Relaxed surfaces of Cr8O21 (P-1)

Miller indices refer to the conventional cell with roughly a = 5.5 Å, b = 6.7 Å, c = 12.3 Å, alpha = 74.9°, beta = 89.6°, gamma = 78.1°. A slab's termination, or an adsorbate's site, needn't be the most stable one. Unless it was free, the lattice is the bulk crystal's, which may come from another functional.

A (012) slab with OH added as an adsorbate (Cr32HO85, net moment 1 μB), relaxed in r2SCAN+U with the first 34 atoms held:
118
Lattice="10.6858 0 0 2.7568 15.219 0 0 0 25.2694" pbc="T T F"
O 0.323 1.401 5.893
O 5.666 1.399 5.891
O 6.817 14.722 6.799
O 12.16 14.723 6.799
O 8.351 2.842 7.05
O 4.661 7.478 7.041
O 10.018 7.474 7.046
Cr 0.088 0.437 7.097
Cr 5.43 0.436 7.096
O 3.004 2.836 7.052
O 4.172 14.658 7.289
O 9.514 14.658 7.29
O 2.996 5.459 7.672
O 8.344 5.464 7.675
Cr 5.681 13.738 7.935
Cr 11.024 13.737 7.934
Cr 2.78 3.815 8.242
Cr 8.125 3.818 8.242
Cr 3.813 6.902 8.219
Cr 9.163 6.904 8.222
O 7.135 12.49 8.271
O 12.478 12.489 8.268
O 5.195 1.263 8.513
O 10.538 1.262 8.515
O 4.46 12.338 8.511
O 9.804 12.337 8.509
O 2.634 8.113 8.682
O 7.987 8.12 8.679
O 1.261 3.609 8.844
O 6.605 3.609 8.842
O 4.772 6.544 9.398
O 10.117 6.545 9.405
O 5.814 9.47 9.466
O 11.151 9.469 9.469
Cr 3.029 12.218 9.32
Cr 8.374 12.222 9.32
O 3.897 3.509 9.403
O 9.242 3.511 9.404
O 5.954 14.692 9.497
O 11.304 14.696 9.49
Cr 5.456 2.485 9.924
Cr 10.805 2.492 9.933
Cr 1.936 9.146 9.893
Cr 7.285 9.148 9.891
O 2.869 10.612 10.003
O 8.214 10.615 10.007
O 2.977 13.294 10.444
O 8.326 13.303 10.44
O 1.678 1.468 10.468
O 7.026 1.468 10.463
O 7.406 5.504 10.734
Cr 2.911 0.452 10.804
Cr 8.262 0.453 10.799
O 2.078 5.519 10.8
O 4.298 1.445 11.193
O 9.653 1.439 11.197
O 1.928 8.466 11.305
O 7.278 8.465 11.303
O 5.492 11.845 11.457
O 10.79 11.817 11.463
O 5.662 3.627 11.581
O 11.018 3.632 11.601
Cr 1.713 4.641 12.042
Cr 7.055 4.609 11.967
O 5.303 14.799 12.049
O 10.651 14.793 12.038
O 9.749 6.914 12.249
O 4.485 6.994 12.249
O 8.29 3.587 12.265
O 2.956 3.619 12.377
O 9.88 9.604 12.682
O 4.531 9.683 12.712
Cr 9.857 2.592 12.836
Cr 4.517 2.573 12.851
Cr 5.466 11.142 12.858
Cr 10.772 11.097 12.854
O 6.08 1.521 13.338
O 1.43 5.599 13.343
O 6.793 5.557 13.305
O 6.932 10.804 13.292
O 12.242 10.798 13.295
O 2.625 13.728 13.349
O 0.728 1.581 13.386
Cr 9.719 8 13.363
Cr 4.395 8.063 13.38
O 7.935 13.704 13.356
O 3.371 1.453 13.934
O 8.712 1.462 13.919
O 10.029 12.078 14.082
O 4.759 12.161 14.079
O 10.056 3.847 14.238
O 2.968 7.915 14.164
O 8.305 7.894 14.203
O 4.881 3.721 14.311
O 10.965 7.718 14.395
O 5.627 7.806 14.444
Cr 7.194 1.204 14.499
Cr 1.849 1.251 14.535
Cr 8.894 13.337 14.532
Cr 3.579 13.373 14.534
Cr 7.058 6.553 14.832
Cr 1.748 6.65 15.047
O 9.762 14.761 15.037
O 4.389 14.819 15.086
O 3.173 5.538 15.308
O 8.532 5.635 15.57
O 6.938 2.148 15.712
O 1.635 2.214 15.741
Cr 4.545 4.618 15.653
Cr 9.858 4.619 15.684
O 2.724 12.8 15.709
O 8.04 12.809 15.729
O 11.245 5.513 16.006
O 5.854 5.618 15.965
O 1.901 7.614 16.506
O 9.636 3.6 16.847
O 4.277 3.722 16.902
H 1.447 7.156 17.231

A (012) slab with OH added as an adsorbate (Cr32HO85, net moment 1 μB), relaxed in r2SCAN+U with the first 34 atoms held:
118
Lattice="10.6858 0 0 2.7568 15.219 0 0 0 25.2694" pbc="T T F"
O 0.323 1.401 5.893
O 5.666 1.399 5.891
O 6.817 14.722 6.799
O 12.16 14.723 6.799
O 8.351 2.842 7.05
O 4.661 7.478 7.041
O 10.018 7.474 7.046
Cr 0.088 0.437 7.097
Cr 5.43 0.436 7.096
O 3.004 2.836 7.052
O 4.172 14.658 7.289
O 9.514 14.658 7.29
O 2.996 5.459 7.672
O 8.344 5.464 7.675
Cr 5.681 13.738 7.935
Cr 11.024 13.737 7.934
Cr 2.78 3.815 8.242
Cr 8.125 3.818 8.242
Cr 3.813 6.902 8.219
Cr 9.163 6.904 8.222
O 7.135 12.49 8.271
O 12.478 12.489 8.268
O 5.195 1.263 8.513
O 10.538 1.262 8.515
O 4.46 12.338 8.511
O 9.804 12.337 8.509
O 2.634 8.113 8.682
O 7.987 8.12 8.679
O 1.261 3.609 8.844
O 6.605 3.609 8.842
O 4.772 6.544 9.398
O 10.117 6.545 9.405
O 5.814 9.47 9.466
O 11.151 9.469 9.469
Cr 3.029 12.219 9.32
Cr 8.374 12.222 9.32
O 3.898 3.508 9.403
O 9.241 3.511 9.404
O 5.955 14.692 9.496
O 11.303 14.694 9.492
Cr 5.457 2.485 9.923
Cr 10.805 2.493 9.932
Cr 1.936 9.146 9.892
Cr 7.285 9.148 9.891
O 2.87 10.611 10.002
O 8.214 10.615 10.007
O 2.977 13.295 10.443
O 8.324 13.301 10.441
O 1.68 1.469 10.465
O 7.026 1.467 10.463
O 7.407 5.501 10.734
Cr 2.911 0.452 10.803
Cr 8.263 0.453 10.799
O 2.083 5.519 10.802
O 4.3 1.444 11.194
O 9.654 1.439 11.194
O 1.928 8.466 11.304
O 7.277 8.463 11.302
O 5.486 11.842 11.458
O 10.795 11.812 11.465
O 5.662 3.625 11.581
O 11.02 3.632 11.598
Cr 1.716 4.638 12.042
Cr 7.054 4.608 11.967
O 5.3 14.8 12.047
O 10.653 14.795 12.041
O 9.751 6.922 12.239
O 8.291 3.587 12.272
O 4.479 6.99 12.26
O 2.958 3.612 12.371
O 9.888 9.607 12.696
O 4.535 9.677 12.715
Cr 4.517 2.57 12.849
Cr 9.861 2.592 12.838
Cr 5.463 11.14 12.859
Cr 10.786 11.095 12.858
O 6.082 1.521 13.341
O 1.434 5.591 13.346
O 6.786 5.556 13.302
O 6.93 10.809 13.294
O 12.258 10.791 13.289
O 7.957 13.697 13.348
O 0.732 1.577 13.385
Cr 9.721 7.998 13.363
Cr 4.39 8.061 13.388
O 2.621 13.727 13.356
O 3.374 1.449 13.932
O 8.715 1.466 13.923
O 10.056 12.082 14.087
O 4.754 12.158 14.081
O 10.071 3.845 14.239
O 2.957 7.923 14.165
O 8.302 7.891 14.195
O 4.871 3.723 14.31
O 10.961 7.704 14.399
Cr 1.854 1.247 14.534
Cr 7.196 1.208 14.502
O 5.618 7.8 14.456
Cr 8.911 13.336 14.53
Cr 3.577 13.371 14.538
Cr 7.056 6.551 14.831
O 9.767 14.766 15.04
Cr 1.752 6.65 15.053
O 4.39 14.816 15.085
O 3.185 5.551 15.316
O 8.536 5.636 15.557
O 1.641 2.211 15.74
O 6.939 2.153 15.714
Cr 4.548 4.616 15.656
Cr 9.862 4.619 15.683
O 2.724 12.8 15.715
O 8.053 12.805 15.722
O 11.247 5.514 16.013
O 5.863 5.606 15.967
O 1.912 7.618 16.51
O 9.633 3.603 16.846
O 4.277 3.721 16.905
H 1.385 7.216 17.22

A (012) slab with O added as an adsorbate (Cr32O85), relaxed in r2SCAN+U with the first 34 atoms held:
117
Lattice="10.6858 0 0 2.7568 15.219 0 0 0 25.2694" pbc="T T F"
O 0.323 1.401 5.893
O 5.666 1.399 5.891
O 6.817 14.722 6.799
O 12.16 14.723 6.799
O 8.351 2.842 7.05
O 4.661 7.478 7.041
O 10.018 7.474 7.046
Cr 0.088 0.437 7.097
Cr 5.43 0.436 7.096
O 3.004 2.836 7.052
O 4.172 14.658 7.289
O 9.514 14.658 7.29
O 2.996 5.459 7.672
O 8.344 5.464 7.675
Cr 5.681 13.738 7.935
Cr 11.024 13.737 7.934
Cr 2.78 3.815 8.242
Cr 8.125 3.818 8.242
Cr 3.813 6.902 8.219
Cr 9.163 6.904 8.222
O 7.135 12.49 8.271
O 12.478 12.489 8.268
O 5.195 1.263 8.513
O 10.538 1.262 8.515
O 4.46 12.338 8.511
O 9.804 12.337 8.509
O 2.634 8.113 8.682
O 7.987 8.12 8.679
O 1.261 3.609 8.844
O 6.605 3.609 8.842
O 4.772 6.544 9.398
O 10.117 6.545 9.405
O 5.814 9.47 9.466
O 11.151 9.469 9.469
Cr 3.029 12.22 9.321
Cr 8.373 12.221 9.32
O 3.902 3.505 9.399
O 9.24 3.508 9.405
O 5.955 14.694 9.497
O 11.309 14.704 9.489
Cr 5.459 2.487 9.923
Cr 10.805 2.492 9.93
Cr 1.936 9.145 9.894
Cr 7.284 9.148 9.892
O 2.868 10.612 10.003
O 8.212 10.615 10.01
O 2.974 13.299 10.442
O 8.325 13.3 10.442
O 1.682 1.473 10.464
O 7.024 1.466 10.47
O 2.129 5.46 10.677
O 7.441 5.476 10.714
Cr 2.918 0.46 10.803
Cr 8.264 0.456 10.801
O 4.305 1.45 11.192
O 9.647 1.46 11.205
O 1.924 8.466 11.307
O 7.268 8.461 11.301
O 5.427 11.856 11.447
O 10.826 11.86 11.454
O 5.689 3.635 11.581
O 11.018 3.638 11.588
Cr 1.745 4.633 11.95
Cr 7.061 4.64 11.977
O 10.659 14.79 12.038
O 5.308 14.812 12.052
O 9.678 6.981 12.272
O 2.975 3.619 12.351
O 8.298 3.639 12.365
O 4.281 7.062 12.418
O 9.9 9.666 12.679
Cr 9.867 2.593 12.845
O 4.481 9.74 12.793
Cr 10.799 11.146 12.849
Cr 4.535 2.594 12.856
Cr 5.453 11.183 12.862
O 1.467 5.661 13.194
O 6.749 5.666 13.247
O 6.93 10.826 13.236
O 6.095 1.53 13.342
O 12.267 10.846 13.301
O 7.956 13.753 13.338
O 0.744 1.579 13.368
Cr 9.668 8.075 13.381
O 2.641 13.749 13.397
Cr 4.288 8.159 13.521
O 8.733 1.443 13.905
O 3.382 1.473 13.936
O 10.05 12.137 14.067
O 4.821 12.231 14.098
O 8.228 8.031 14.194
O 4.912 3.733 14.299
O 10.104 3.756 14.362
O 10.871 7.756 14.442
O 2.882 8.111 14.379
Cr 7.209 1.222 14.502
Cr 1.861 1.285 14.534
O 5.563 7.875 14.538
Cr 8.898 13.373 14.524
Cr 3.612 13.409 14.571
Cr 7.012 6.653 14.792
Cr 1.731 6.633 14.868
O 9.746 14.798 15.072
O 4.396 14.868 15.124
O 3.334 5.674 15.247
O 8.622 5.745 15.397
Cr 4.597 4.679 15.631
O 6.98 2.198 15.694
O 1.635 2.279 15.714
Cr 9.8 4.648 15.705
O 8.026 12.821 15.696
O 2.784 12.808 15.751
O 11.442 5.375 16.024
O 5.971 5.617 15.955
O 11.772 6.57 16.679
O 4.253 3.813 16.883
O 9.425 3.789 16.949

A (012) slab with O added as an adsorbate (Cr32O85, net moment 2 μB), relaxed in r2SCAN+U with the first 34 atoms held:
117
Lattice="10.6858 0 0 2.7568 15.219 0 0 0 25.2694" pbc="T T F"
O 0.323 1.401 5.893
O 5.666 1.399 5.891
O 6.817 14.722 6.799
O 12.16 14.723 6.799
O 8.351 2.842 7.05
O 4.661 7.478 7.041
O 10.018 7.474 7.046
Cr 0.088 0.437 7.097
Cr 5.43 0.436 7.096
O 3.004 2.836 7.052
O 4.172 14.658 7.289
O 9.514 14.658 7.29
O 2.996 5.459 7.672
O 8.344 5.464 7.675
Cr 5.681 13.738 7.935
Cr 11.024 13.737 7.934
Cr 2.78 3.815 8.242
Cr 8.125 3.818 8.242
Cr 3.813 6.902 8.219
Cr 9.163 6.904 8.222
O 7.135 12.49 8.271
O 12.478 12.489 8.268
O 5.195 1.263 8.513
O 10.538 1.262 8.515
O 4.46 12.338 8.511
O 9.804 12.337 8.509
O 2.634 8.113 8.682
O 7.987 8.12 8.679
O 1.261 3.609 8.844
O 6.605 3.609 8.842
O 4.772 6.544 9.398
O 10.117 6.545 9.405
O 5.814 9.47 9.466
O 11.151 9.469 9.469
Cr 3.03 12.217 9.319
Cr 8.374 12.22 9.32
O 3.9 3.508 9.4
O 9.241 3.51 9.404
O 5.959 14.684 9.503
O 11.297 14.688 9.498
Cr 5.457 2.486 9.921
Cr 10.807 2.495 9.933
Cr 1.936 9.145 9.892
Cr 7.285 9.147 9.891
O 2.873 10.609 9.999
O 8.215 10.614 10.008
O 8.327 13.296 10.444
O 1.689 1.47 10.46
O 7.027 1.469 10.464
O 2.977 13.286 10.45
O 7.412 5.52 10.741
Cr 2.918 0.454 10.804
Cr 8.258 0.45 10.803
O 2.054 5.561 10.794
O 4.311 1.44 11.196
O 9.655 1.43 11.195
O 1.929 8.475 11.308
O 7.279 8.464 11.302
O 5.472 11.794 11.469
O 10.825 11.811 11.526
O 5.663 3.642 11.57
O 11.002 3.624 11.589
Cr 1.718 4.637 12.018
Cr 7.057 4.611 11.962
O 10.644 14.799 12.049
O 5.3 14.81 12.054
O 8.287 3.578 12.246
O 4.518 7.003 12.212
O 2.968 3.585 12.272
O 9.799 6.944 12.304
Cr 4.5 2.602 12.833
Cr 9.858 2.593 12.819
O 9.915 9.615 12.777
O 4.503 9.66 12.781
Cr 5.451 11.123 12.884
Cr 10.802 11.113 12.928
O 1.476 5.529 13.34
O 6.809 5.539 13.319
O 6.918 10.783 13.311
O 7.951 13.703 13.347
O 0.726 1.586 13.391
O 6.076 1.576 13.36
Cr 4.37 8.021 13.378
Cr 9.745 8.007 13.438
O 12.269 10.82 13.385
O 2.604 13.745 13.428
O 3.368 1.483 13.932
O 8.708 1.483 13.93
O 2.898 7.821 14.097
O 10.05 12.11 14.135
O 4.768 12.175 14.082
O 10.047 3.863 14.221
O 8.297 7.897 14.223
O 4.782 3.818 14.27
Cr 7.187 1.248 14.515
Cr 1.853 1.272 14.539
O 5.572 7.743 14.464
O 10.966 7.722 14.506
Cr 8.894 13.369 14.546
Cr 3.6 13.39 14.577
Cr 7.063 6.539 14.846
O 4.416 14.838 15.1
O 9.737 14.804 15.052
Cr 1.78 6.783 15.273
O 3.201 5.644 15.474
O 8.574 5.662 15.573
O 1.635 2.241 15.74
O 6.947 2.197 15.729
Cr 4.54 4.636 15.677
Cr 9.891 4.64 15.661
O 8.024 12.846 15.733
O 2.79 12.811 15.78
O 11.314 5.521 15.942
O 5.904 5.567 15.983
O 1.941 7.681 16.512
O 9.69 3.627 16.829
O 4.301 3.669 16.877

A (012) slab with O added as an adsorbate (Cr32O85, net moment 2 μB), relaxed in r2SCAN+U with the first 34 atoms held:
117
Lattice="10.6858 0 0 2.7568 15.219 0 0 0 25.2694" pbc="T T F"
O 0.323 1.401 5.893
O 5.666 1.399 5.891
O 6.817 14.722 6.799
O 12.16 14.723 6.799
O 8.351 2.842 7.05
O 4.661 7.478 7.041
O 10.018 7.474 7.046
Cr 0.088 0.437 7.097
Cr 5.43 0.436 7.096
O 3.004 2.836 7.052
O 4.172 14.658 7.289
O 9.514 14.658 7.29
O 2.996 5.459 7.672
O 8.344 5.464 7.675
Cr 5.681 13.738 7.935
Cr 11.024 13.737 7.934
Cr 2.78 3.815 8.242
Cr 8.125 3.818 8.242
Cr 3.813 6.902 8.219
Cr 9.163 6.904 8.222
O 7.135 12.49 8.271
O 12.478 12.489 8.268
O 5.195 1.263 8.513
O 10.538 1.262 8.515
O 4.46 12.338 8.511
O 9.804 12.337 8.509
O 2.634 8.113 8.682
O 7.987 8.12 8.679
O 1.261 3.609 8.844
O 6.605 3.609 8.842
O 4.772 6.544 9.398
O 10.117 6.545 9.405
O 5.814 9.47 9.466
O 11.151 9.469 9.469
Cr 3.029 12.219 9.319
Cr 8.374 12.22 9.32
O 3.9 3.508 9.4
O 9.24 3.509 9.404
O 5.96 14.687 9.5
O 11.298 14.688 9.497
Cr 5.456 2.486 9.922
Cr 10.807 2.494 9.933
Cr 1.937 9.146 9.891
Cr 7.285 9.147 9.891
O 2.871 10.611 10
O 8.215 10.613 10.007
O 2.977 13.293 10.445
O 8.326 13.297 10.443
O 1.685 1.466 10.462
O 7.026 1.469 10.464
O 7.413 5.512 10.739
Cr 2.917 0.453 10.804
Cr 8.258 0.45 10.802
O 2.06 5.551 10.784
O 4.308 1.441 11.196
O 9.653 1.432 11.193
O 1.931 8.474 11.306
O 7.279 8.463 11.303
O 5.462 11.812 11.478
O 10.816 11.797 11.496
O 5.665 3.637 11.576
O 11.002 3.625 11.586
Cr 1.716 4.638 12.015
Cr 7.056 4.612 11.966
O 10.646 14.797 12.047
O 5.305 14.803 12.051
O 4.512 6.983 12.215
O 2.965 3.59 12.295
O 8.289 3.585 12.261
O 9.787 6.944 12.32
Cr 4.499 2.595 12.842
Cr 9.861 2.592 12.819
O 4.513 9.646 12.751
O 9.906 9.617 12.776
Cr 5.441 11.119 12.883
Cr 10.81 11.108 12.902
O 1.457 5.545 13.322
O 6.799 5.55 13.314
O 6.908 10.793 13.317
O 12.283 10.808 13.336
O 2.619 13.734 13.349
O 0.728 1.579 13.379
O 6.075 1.563 13.363
Cr 4.367 8.017 13.369
Cr 9.738 8.014 13.446
O 7.972 13.705 13.352
O 3.368 1.472 13.936
O 8.71 1.479 13.924
O 2.891 7.838 14.085
O 4.732 12.142 14.094
O 10.086 12.12 14.112
O 10.064 3.849 14.229
O 8.294 7.907 14.238
O 4.798 3.796 14.286
Cr 7.192 1.245 14.516
Cr 1.848 1.254 14.53
O 5.567 7.746 14.461
O 10.965 7.733 14.51
Cr 3.567 13.379 14.537
Cr 8.921 13.363 14.543
Cr 7.058 6.541 14.845
O 4.395 14.816 15.074
O 9.75 14.803 15.062
Cr 1.783 6.791 15.264
O 3.206 5.65 15.425
O 8.57 5.65 15.556
O 1.622 2.21 15.74
O 6.956 2.201 15.725
Cr 4.536 4.642 15.674
Cr 9.896 4.641 15.66
O 2.704 12.825 15.715
O 8.061 12.819 15.728
O 11.317 5.529 15.934
O 5.9 5.572 15.987
O 1.958 7.678 16.508
O 9.699 3.641 16.84
O 4.273 3.699 16.887

A (012) slab with O2H added as an adsorbate (Cr32HO86, net moment 1 μB), relaxed in r2SCAN+U with the first 34 atoms held:
119
Lattice="10.6858 0 0 2.7568 15.219 0 0 0 25.2694" pbc="T T F"
O 0.323 1.401 5.893
O 5.666 1.399 5.891
O 6.817 14.722 6.799
O 12.16 14.723 6.799
O 8.351 2.842 7.05
O 4.661 7.478 7.041
O 10.018 7.474 7.046
Cr 0.088 0.437 7.097
Cr 5.43 0.436 7.096
O 3.004 2.836 7.052
O 4.172 14.658 7.289
O 9.514 14.658 7.29
O 2.996 5.459 7.672
O 8.344 5.464 7.675
Cr 5.681 13.738 7.935
Cr 11.024 13.737 7.934
Cr 2.78 3.815 8.242
Cr 8.125 3.818 8.242
Cr 3.813 6.902 8.219
Cr 9.163 6.904 8.222
O 7.135 12.49 8.271
O 12.478 12.489 8.268
O 5.195 1.263 8.513
O 10.538 1.262 8.515
O 4.46 12.338 8.511
O 9.804 12.337 8.509
O 2.634 8.113 8.682
O 7.987 8.12 8.679
O 1.261 3.609 8.844
O 6.605 3.609 8.842
O 4.772 6.544 9.398
O 10.117 6.545 9.405
O 5.814 9.47 9.466
O 11.151 9.469 9.469
Cr 3.029 12.22 9.32
Cr 8.374 12.22 9.32
O 3.897 3.51 9.403
O 9.241 3.51 9.404
O 5.956 14.692 9.498
O 11.301 14.691 9.493
Cr 5.458 2.486 9.925
Cr 10.803 2.49 9.93
Cr 1.937 9.147 9.891
Cr 7.285 9.148 9.891
O 2.872 10.612 10.002
O 8.214 10.614 10.007
O 2.977 13.296 10.444
O 8.327 13.297 10.444
O 1.681 1.471 10.464
O 7.025 1.465 10.465
O 7.425 5.496 10.732
Cr 2.913 0.455 10.803
Cr 8.261 0.45 10.801
O 2.063 5.529 10.806
O 4.3 1.446 11.196
O 9.653 1.436 11.193
O 1.93 8.466 11.302
O 7.276 8.464 11.302
O 5.502 11.838 11.456
O 10.815 11.813 11.471
O 5.666 3.63 11.577
O 11.017 3.627 11.601
Cr 1.707 4.632 12.037
Cr 7.063 4.608 11.967
O 5.298 14.804 12.049
O 10.653 14.793 12.044
O 4.537 6.988 12.207
O 2.955 3.615 12.343
O 8.294 3.582 12.283
O 9.754 6.946 12.301
O 9.859 9.64 12.717
O 4.555 9.67 12.714
Cr 9.859 2.58 12.845
Cr 4.518 2.59 12.852
Cr 5.484 11.132 12.855
Cr 10.776 11.109 12.871
O 6.79 5.56 13.295
Cr 4.397 8.037 13.349
O 6.953 10.803 13.285
O 12.238 10.786 13.328
O 7.941 13.724 13.347
O 6.078 1.544 13.353
O 0.732 1.558 13.385
O 1.434 5.574 13.364
Cr 9.694 8.035 13.413
O 2.618 13.694 13.404
O 3.374 1.467 13.935
O 8.711 1.452 13.927
O 2.931 7.873 14.067
O 4.781 12.145 14.084
O 10.046 12.119 14.086
O 8.258 7.93 14.219
O 4.838 3.772 14.286
O 10.086 3.814 14.251
Cr 1.857 1.241 14.534
Cr 7.19 1.224 14.514
O 5.581 7.766 14.46
O 10.912 7.777 14.478
Cr 8.89 13.358 14.531
Cr 3.606 13.352 14.563
Cr 7.052 6.544 14.835
Cr 1.737 6.624 14.97
O 4.421 14.801 15.083
O 9.736 14.786 15.063
O 3.242 5.604 15.442
O 8.559 5.649 15.516
O 1.629 2.195 15.744
O 6.952 2.181 15.72
Cr 4.565 4.623 15.683
Cr 9.872 4.623 15.679
O 8.028 12.811 15.715
O 2.792 12.773 15.767
O 11.253 5.516 15.984
O 5.919 5.575 15.993
O 1.89 7.708 16.523
O 3.146 8.07 16.849
O 9.633 3.636 16.868
O 4.311 3.677 16.9
H 2.999 8.657 17.613

A (012) slab with O2H added as an adsorbate (Cr32HO86, net moment 1 μB), relaxed in r2SCAN+U with the first 34 atoms held:
119
Lattice="10.6858 0 0 2.7568 15.219 0 0 0 25.2694" pbc="T T F"
O 0.323 1.401 5.893
O 5.666 1.399 5.891
O 6.817 14.722 6.799
O 12.16 14.723 6.799
O 8.351 2.842 7.05
O 4.661 7.478 7.041
O 10.018 7.474 7.046
Cr 0.088 0.437 7.097
Cr 5.43 0.436 7.096
O 3.004 2.836 7.052
O 4.172 14.658 7.289
O 9.514 14.658 7.29
O 2.996 5.459 7.672
O 8.344 5.464 7.675
Cr 5.681 13.738 7.935
Cr 11.024 13.737 7.934
Cr 2.78 3.815 8.242
Cr 8.125 3.818 8.242
Cr 3.813 6.902 8.219
Cr 9.163 6.904 8.222
O 7.135 12.49 8.271
O 12.478 12.489 8.268
O 5.195 1.263 8.513
O 10.538 1.262 8.515
O 4.46 12.338 8.511
O 9.804 12.337 8.509
O 2.634 8.113 8.682
O 7.987 8.12 8.679
O 1.261 3.609 8.844
O 6.605 3.609 8.842
O 4.772 6.544 9.398
O 10.117 6.545 9.405
O 5.814 9.47 9.466
O 11.151 9.469 9.469
Cr 3.029 12.219 9.319
Cr 8.374 12.221 9.321
O 3.898 3.509 9.403
O 9.241 3.509 9.405
O 5.958 14.695 9.495
O 11.305 14.694 9.492
Cr 5.456 2.487 9.926
Cr 10.804 2.49 9.929
Cr 1.937 9.146 9.892
Cr 7.284 9.147 9.892
O 2.872 10.611 10.001
O 8.211 10.615 10.011
O 2.977 13.295 10.443
O 8.325 13.3 10.441
O 1.679 1.468 10.466
O 7.025 1.466 10.461
O 7.43 5.481 10.729
Cr 2.917 0.457 10.802
Cr 8.26 0.451 10.8
O 2.095 5.491 10.762
O 9.648 1.443 11.196
O 4.297 1.454 11.195
O 1.928 8.467 11.304
O 7.273 8.459 11.3
O 10.804 11.814 11.448
O 5.496 11.883 11.45
O 5.672 3.627 11.583
O 11.02 3.626 11.597
Cr 1.717 4.632 12.014
Cr 7.058 4.614 11.976
O 5.311 14.803 12.048
O 10.648 14.792 12.04
O 4.447 7.028 12.246
O 8.294 3.603 12.329
O 9.718 6.962 12.333
O 2.96 3.627 12.378
O 4.562 9.707 12.704
O 9.849 9.652 12.713
Cr 9.864 2.577 12.843
Cr 5.49 11.172 12.847
Cr 4.525 2.586 12.857
Cr 10.782 11.116 12.852
O 6.083 1.53 13.336
O 1.408 5.619 13.295
O 6.76 5.602 13.275
O 6.962 10.844 13.261
O 12.249 10.79 13.288
O 7.958 13.721 13.314
O 0.737 1.555 13.372
Cr 4.365 8.099 13.373
Cr 9.668 8.063 13.433
O 2.631 13.722 13.39
O 8.716 1.444 13.917
O 3.379 1.459 13.931
O 2.913 7.996 14.131
O 10.068 12.128 14.072
O 4.792 12.179 14.084
O 8.231 7.973 14.243
O 4.883 3.727 14.307
O 10.123 3.788 14.286
Cr 7.191 1.216 14.5
Cr 1.861 1.252 14.529
O 5.565 7.807 14.465
O 10.889 7.812 14.5
Cr 8.895 13.356 14.508
Cr 3.605 13.374 14.561
Cr 7.017 6.576 14.821
Cr 1.723 6.659 14.905
O 4.406 14.826 15.103
O 9.729 14.787 15.059
O 3.247 5.595 15.298
O 8.56 5.646 15.449
O 1.636 2.23 15.721
O 6.95 2.178 15.701
Cr 4.554 4.639 15.652
Cr 9.854 4.629 15.676
O 2.775 12.785 15.745
O 8.02 12.795 15.675
O 11.26 5.544 16.02
O 5.902 5.606 15.978
O 2.044 7.608 16.599
O 4.247 3.746 16.897
O 9.575 3.68 16.881
H 11.77 6.19 17.275
O 1.615 6.988 17.68

A (012) slab with O2H added as an adsorbate (Cr32HO86, net moment 1 μB), relaxed in r2SCAN+U with the first 34 atoms held:
119
Lattice="10.6858 0 0 2.7568 15.219 0 0 0 25.2694" pbc="T T F"
O 0.323 1.401 5.893
O 5.666 1.399 5.891
O 6.817 14.722 6.799
O 12.16 14.723 6.799
O 8.351 2.842 7.05
O 4.661 7.478 7.041
O 10.018 7.474 7.046
Cr 0.088 0.437 7.097
Cr 5.43 0.436 7.096
O 3.004 2.836 7.052
O 4.172 14.658 7.289
O 9.514 14.658 7.29
O 2.996 5.459 7.672
O 8.344 5.464 7.675
Cr 5.681 13.738 7.935
Cr 11.024 13.737 7.934
Cr 2.78 3.815 8.242
Cr 8.125 3.818 8.242
Cr 3.813 6.902 8.219
Cr 9.163 6.904 8.222
O 7.135 12.49 8.271
O 12.478 12.489 8.268
O 5.195 1.263 8.513
O 10.538 1.262 8.515
O 4.46 12.338 8.511
O 9.804 12.337 8.509
O 2.634 8.113 8.682
O 7.987 8.12 8.679
O 1.261 3.609 8.844
O 6.605 3.609 8.842
O 4.772 6.544 9.398
O 10.117 6.545 9.405
O 5.814 9.47 9.466
O 11.151 9.469 9.469
Cr 3.029 12.219 9.32
Cr 8.374 12.221 9.321
O 3.898 3.509 9.403
O 9.242 3.509 9.404
O 5.957 14.693 9.496
O 11.303 14.695 9.493
Cr 5.458 2.486 9.924
Cr 10.805 2.491 9.929
Cr 1.936 9.146 9.892
Cr 7.285 9.148 9.892
O 2.87 10.611 10.002
O 8.213 10.615 10.008
O 2.977 13.295 10.444
O 8.324 13.3 10.442
O 1.682 1.471 10.464
O 7.026 1.468 10.463
O 7.431 5.485 10.721
Cr 2.916 0.456 10.802
Cr 8.261 0.454 10.8
O 2.089 5.507 10.775
O 4.302 1.448 11.193
O 9.651 1.444 11.196
O 1.928 8.465 11.304
O 7.275 8.462 11.301
O 10.807 11.833 11.462
O 5.485 11.857 11.453
O 5.675 3.629 11.578
O 11.02 3.631 11.593
Cr 1.718 4.634 12.018
Cr 7.063 4.617 11.968
O 5.307 14.805 12.049
O 10.651 14.797 12.042
O 8.298 3.603 12.313
O 4.454 7 12.26
O 9.741 6.973 12.312
O 2.96 3.619 12.362
O 4.538 9.687 12.703
O 9.863 9.663 12.721
Cr 9.867 2.584 12.84
Cr 4.526 2.586 12.855
Cr 10.792 11.128 12.862
Cr 5.464 11.151 12.852
O 6.089 1.535 13.346
O 1.422 5.6 13.317
O 6.774 5.601 13.271
O 6.931 10.822 13.285
O 12.261 10.801 13.289
O 0.742 1.565 13.37
Cr 4.37 8.077 13.381
Cr 9.689 8.063 13.422
O 2.62 13.735 13.361
O 7.96 13.719 13.365
O 3.38 1.462 13.936
O 8.725 1.457 13.921
O 10.086 12.137 14.09
O 4.753 12.159 14.079
O 2.929 7.959 14.156
O 8.254 7.96 14.232
O 4.874 3.746 14.293
O 10.12 3.804 14.275
Cr 1.858 1.249 14.528
Cr 7.202 1.229 14.509
O 5.585 7.809 14.463
O 10.91 7.804 14.486
Cr 3.58 13.376 14.54
Cr 8.919 13.362 14.545
Cr 7.032 6.576 14.817
Cr 1.726 6.642 14.929
O 4.401 14.817 15.083
O 9.753 14.799 15.073
O 3.232 5.572 15.373
O 8.558 5.642 15.467
O 1.627 2.214 15.73
O 6.961 2.197 15.706
Cr 4.565 4.628 15.665
Cr 9.852 4.622 15.679
O 2.73 12.807 15.72
O 8.07 12.805 15.731
O 11.247 5.544 16.039
O 5.908 5.603 15.97
O 1.996 7.636 16.606
O 4.302 3.709 16.901
O 9.573 3.656 16.87
H 11.711 6.249 17.313
O 1.525 7.067 17.696
